Relaxed surfaces of Fe2TiO5 (Cmcm)

Miller indices refer to the conventional cell with roughly a = 3.8 Å, b = 10.0 Å, c = 10.0 Å. A slab's termination, or an adsorbate's site, needn't be the most stable one. Unless it was free, the lattice is the bulk crystal's, which may come from another functional.

A (023) slab (48 Fe, 120 O and 24 Ti atoms), relaxed in r2SCAN+rVV10+U with the first 68 atoms held:
192
Lattice="7.4562 0 0 1.8094 17.7964 0 0 0 30.9055" pbc="T T F"
O 3.735 5.797 12.575
O 7.463 5.797 12.575
O 1.875 1.171 12.84
O 5.603 1.171 12.84
O 1.839 13.428 13.426
O 5.567 13.428 13.426
O 3.695 15.791 13.406
O 7.423 15.791 13.406
O 3.745 3.452 13.663
O 7.474 3.452 13.663
O 1.863 9.441 13.748
O 5.591 9.441 13.748
Fe 1.88 2.929 13.827
Fe 5.608 2.929 13.827
Ti 1.83 15.249 13.77
Ti 5.558 15.249 13.77
Fe 1.848 11.584 13.99
Fe 5.576 11.584 13.99
Fe 3.726 9.092 14.17
Fe 7.454 9.092 14.17
Fe 3.694 17.746 14.334
Fe 7.422 17.746 14.334
Ti 3.744 5.427 14.39
Ti 7.472 5.427 14.39
O 3.711 11.234 14.412
O 7.439 11.234 14.412
O 1.829 17.224 14.497
O 5.557 17.224 14.497
O 3.735 7.247 14.735
O 7.463 7.247 14.735
O 1.879 4.885 14.754
O 5.607 4.885 14.754
O 1.889 1.708 15.32
O 5.617 1.708 15.32
O 1.839 14.878 15.586
O 5.567 14.878 15.586
O 3.721 9.339 16.171
O 7.449 9.339 16.171
O 1.849 11.702 16.151
O 5.577 11.702 16.151
O 3.709 17.159 16.408
O 7.437 17.159 16.408
O 3.745 5.352 16.493
O 7.474 5.352 16.493
Ti 3.712 11.159 16.515
Ti 7.44 11.159 16.515
Fe 1.844 16.636 16.572
Fe 5.572 16.636 16.572
Fe 3.73 7.494 16.735
Fe 7.459 7.494 16.735
Fe 1.88 5.003 16.915
Fe 5.608 5.003 16.915
Ti 1.898 1.338 17.135
Ti 5.626 1.338 17.135
Fe 1.848 13.657 17.079
Fe 5.576 13.657 17.079
O 1.865 7.145 17.157
O 5.593 7.145 17.157
O 3.711 13.134 17.242
O 7.439 13.134 17.242
O 3.762 0.795 17.499
O 7.49 0.795 17.499
O 1.889 3.158 17.48
O 5.617 3.158 17.48
O 1.853 15.415 18.065
O 5.581 15.415 18.065
O 3.721 10.789 18.331
O 7.449 10.789 18.331
O 1.844 9.459 7.355
O 5.572 9.459 7.355
O 3.718 3.742 7.864
O 7.446 3.742 7.864
O 1.852 6.053 7.95
O 5.58 6.053 7.95
O 3.708 11.915 8.067
O 7.437 11.915 8.067
Fe 1.845 11.025 8.237
Fe 5.573 11.025 8.237
O 1.829 17.791 8.184
O 5.557 17.791 8.184
Ti 3.717 5.492 8.321
Ti 7.445 5.492 8.321
Fe 3.726 2.027 8.574
Fe 7.454 2.027 8.574
Fe 1.855 8.107 8.605
Fe 5.583 8.107 8.605
Fe 3.688 17.337 8.676
Fe 7.416 17.337 8.676
O 1.864 1.655 8.949
O 5.592 1.655 8.949
O 3.712 7.589 8.996
O 7.44 7.589 8.996
O 3.698 15.349 8.959
O 7.426 15.349 8.959
Ti 3.707 13.514 9.109
Ti 7.435 13.514 9.109
O 1.843 13.096 9.401
O 5.572 13.096 9.401
O 1.855 9.937 9.845
O 5.583 9.937 9.845
O 3.724 5.217 10.116
O 7.452 5.217 10.116
O 3.689 17.486 10.629
O 7.417 17.486 10.629
O 3.732 2.065 10.669
O 7.46 2.065 10.669
Ti 1.866 1.566 11.034
Ti 5.594 1.566 11.034
Fe 3.732 7.055 11.014
Fe 7.46 7.055 11.014
O 1.865 7.535 10.968
O 5.593 7.535 10.968
O 3.709 13.575 11.053
O 7.437 13.575 11.053
Fe 3.692 15.698 11.251
Fe 7.421 15.698 11.251
Fe 1.843 13.126 11.476
Fe 5.572 13.126 11.476
Fe 3.73 4.075 11.633
Fe 7.458 4.075 11.633
Ti 1.863 9.468 11.589
Ti 5.591 9.468 11.589
O 1.866 3.487 11.747
O 5.594 3.487 11.747
O 1.828 15.365 11.652
O 5.556 15.365 11.652
O 3.726 8.983 11.999
O 7.454 8.983 11.999
O 1.853 11.344 12.02
O 5.581 11.344 12.02
O 1.875 5.242 18.885
O 5.603 5.242 18.885
O 3.73 7.603 18.906
O 7.458 7.603 18.906
O 1.862 13.099 19.158
O 5.591 13.099 19.158
O 1.9 1.221 19.254
O 5.628 1.221 19.254
Ti 1.866 7.118 19.316
Ti 5.594 7.118 19.316
Fe 3.726 12.511 19.272
Fe 7.454 12.511 19.272
Fe 1.885 3.46 19.43
Fe 5.613 3.46 19.43
Fe 3.764 0.888 19.654
Fe 7.492 0.888 19.654
O 3.747 3.012 19.853
O 7.475 3.012 19.853
O 1.863 9.051 19.938
O 5.591 9.051 19.938
Fe 3.724 9.531 19.891
Fe 7.452 9.531 19.891
Ti 1.862 15.02 19.871
Ti 5.59 15.02 19.871
O 3.725 14.522 20.237
O 7.453 14.522 20.237
O 1.848 16.897 20.277
O 5.577 16.897 20.277
O 3.733 11.369 20.79
O 7.461 11.369 20.79
O 1.873 6.649 21.061
O 5.602 6.649 21.061
O 1.885 3.49 21.504
O 5.613 3.49 21.504
Ti 3.749 3.073 21.796
Ti 7.477 3.073 21.796
O 3.758 1.237 21.947
O 7.486 1.237 21.947
O 3.744 8.997 21.909
O 7.472 8.997 21.909
O 1.864 14.931 21.956
O 5.593 14.931 21.956
Fe 1.849 17.046 22.229
Fe 5.577 17.046 22.229
Fe 1.873 8.479 22.3
Fe 5.601 8.479 22.3
Fe 3.73 14.559 22.331
Fe 7.459 14.559 22.331
Ti 3.739 11.094 22.584
Ti 7.468 11.094 22.584
Fe 1.883 5.561 22.668
Fe 5.611 5.561 22.668
O 3.709 16.592 22.721
O 7.437 16.592 22.721
O 3.748 4.671 22.838
O 7.476 4.671 22.838
O 1.876 10.533 22.956
O 5.604 10.533 22.956
O 3.738 12.845 23.041
O 7.466 12.845 23.041
O 1.885 7.128 23.55
O 5.613 7.128 23.55
